Relaxed crystal structures

ThSe3 (Pnma), relaxed in r2SCAN:
{"group": "Pnma", "cell": {"a": 19.676, "b": 4.255, "c": 5.796}, "sites": [["Th", "4c", 0.3272, 0.25, 0.135], ["Se", "4c", 0.2795, 0.25, 0.6349], ["Se", "4c", 0.0863, 0.25, 0.4276], ["Se", "4c", 0.0843, 0.25, 0.8359]]}

ThSe2S (Pnma), relaxed in r2SCAN:
{"group": "Pnma", "cell": {"a": 19.506, "b": 4.213, "c": 5.577}, "sites": [["Th", "4c", 0.3236, 0.25, 0.1354], ["S", "4c", 0.2755, 0.25, 0.6354], ["Se", "4c", 0.0878, 0.25, 0.419], ["Se", "4c", 0.0851, 0.25, 0.8427]]}

ThTeCl2 (Pnma), relaxed in r2SCAN:
{"group": "Pnma", "cell": {"a": 8.985, "b": 4.179, "c": 13.738}, "sites": [["Th", "4c", 0.2545, 0.25, 0.9949], ["Te", "4c", 0.5638, 0.25, 0.883], ["Cl", "4c", 0.9397, 0.25, 0.9145], ["Cl", "4c", 0.2699, 0.25, 0.3597]]}

ZrSeCl2 (Pnma), relaxed in r2SCAN:
{"group": "Pnma", "cell": {"a": 10.021, "b": 3.755, "c": 12.46}, "sites": [["Zr", "4c", 0.1734, 0.25, 0.01], ["Se", "4c", -0.0531, 0.25, 0.8759], ["Cl", "4c", 0.2474, 0.25, 0.3822], ["Cl", "4c", 0.3762, 0.25, 0.1034]]}

ZrTeCl2 (Pnma), relaxed in r2SCAN:
{"group": "Pnma", "cell": {"a": 10.314, "b": 3.883, "c": 12.534}, "sites": [["Zr", "4c", 0.1799, 0.25, 0.0098], ["Te", "4c", 0.95, 0.25, 0.8587], ["Cl", "4c", 0.2444, 0.25, 0.3889], ["Cl", "4c", 0.378, 0.25, 0.1018]]}

CsThPS (Pnma), relaxed in r2SCAN:
{"group": "Pnma", "cell": {"a": 16.387, "b": 4.291, "c": 7.438}, "sites": [["Cs", "4c", 0.2494, 0.25, 0.4176], ["Th", "4c", -0.0017, 0.25, 0.7595], ["P", "4c", 0.0903, 0.25, 0.0837], ["S", "4c", 0.4108, 0.25, 0.0825]]}

CsScTeS (Pnma), relaxed in r2SCAN:
{"group": "Pnma", "cell": {"a": 17.71, "b": 4.153, "c": 6.875}, "sites": [["Cs", "4c", 0.2165, 0.25, 0.5433], ["Sc", "4c", -0.0051, 0.25, 0.7299], ["Te", "4c", 0.1011, 0.25, 0.0768], ["S", "4c", 0.4305, 0.25, 0.0981]]}

LiYTe2 (Pnma), relaxed in r2SCAN:
{"group": "Pnma", "cell": {"a": 14.274, "b": 4.345, "c": 7.49}, "sites": [["Li", "4c", 0.3785, 0.25, 0.0966], ["Y", "4c", 0.1253, 0.25, 0.0784], ["Te", "4c", 0.2481, 0.25, 0.4191], ["Te", "4c", 0.4973, 0.25, 0.7521]]}

ZrSeS2 (Pnma), relaxed in r2SCAN:
{"group": "Pnma", "cell": {"a": 18.789, "b": 3.694, "c": 5.191}, "sites": [["Zr", "4c", 0.3237, 0.25, 0.1214], ["S", "4c", 0.2747, 0.25, 0.6223], ["S", "4c", 0.0985, 0.25, 0.4036], ["Se", "4c", 0.0817, 0.25, 0.8262]]}

ZrSe2S (Pnma), relaxed in r2SCAN:
{"group": "Pnma", "cell": {"a": 19.054, "b": 3.724, "c": 5.331}, "sites": [["Zr", "4c", 0.3213, 0.25, 0.1316], ["S", "4c", 0.2742, 0.25, 0.6315], ["Se", "4c", 0.0915, 0.25, 0.4108], ["Se", "4c", 0.0901, 0.25, 0.8487]]}

Ba2SbCl (Pnma), relaxed in r2SCAN:
{"group": "Pnma", "cell": {"a": 16.511, "b": 4.932, "c": 7.974}, "sites": [["Cl", "4c", 0.4089, 0.25, 0.0853], ["Sb", "4c", 0.1403, 0.25, 0.0839], ["Ba", "4c", 0.223, 0.25, 0.4935], ["Ba", "4c", 0.4903, 0.25, 0.727]]}

Ba2AsCl (Pnma), relaxed in r2SCAN:
{"group": "Pnma", "cell": {"a": 15.645, "b": 4.706, "c": 7.934}, "sites": [["Cl", "4c", 0.3895, 0.25, 0.0869], ["As", "4c", 0.1311, 0.25, 0.0796], ["Ba", "4c", 0.2508, 0.25, 0.4235], ["Ba", "4c", 0.4922, 0.25, 0.7281]]}

NaScTe2 (Pnma), relaxed in r2SCAN:
{"group": "Pnma", "cell": {"a": 14.061, "b": 4.225, "c": 7.667}, "sites": [["Na", "4c", 0.3891, 0.25, 0.0802], ["Sc", "4c", 0.1313, 0.25, 0.0621], ["Te", "4c", 0.2519, 0.25, 0.3992], ["Te", "4c", 0.4865, 0.25, 0.7168]]}

BaSrSbCl (Pnma), relaxed in r2SCAN:
{"group": "Pnma", "cell": {"a": 16.472, "b": 4.92, "c": 7.185}, "sites": [["Cl", "4c", 0.4255, 0.25, 0.1015], ["Sb", "4c", 0.1438, 0.25, 0.07], ["Ba", "4c", 0.2081, 0.25, 0.5628], ["Sr", "4c", 0.4757, 0.25, 0.7143]]}

ZrSe2S (P21/m), relaxed in r2SCAN:
{"group": "P2_1/m", "cell": {"a": 5.331, "b": 3.725, "c": 9.61, "beta": 97.59}, "sites": [["Zr", "2e", 0.2835, 0.25, 0.6426], ["S", "2e", 0.7619, 0.25, 0.5485], ["Se", "2e", 0.4538, 0.25, 0.1831], ["Se", "2e", 0.891, 0.25, 0.18]]}

ZrSe2S (P21/m), relaxed in r2SCAN:
{"group": "P2_1/m", "cell": {"a": 5.39, "b": 3.745, "c": 9.559, "beta": 97.69}, "sites": [["Zr", "2e", 0.2899, 0.25, 0.6574], ["Se", "2e", 0.7652, 0.25, 0.5542], ["S", "2e", 0.4666, 0.25, 0.1902], ["Se", "2e", 0.8683, 0.25, 0.1612]]}
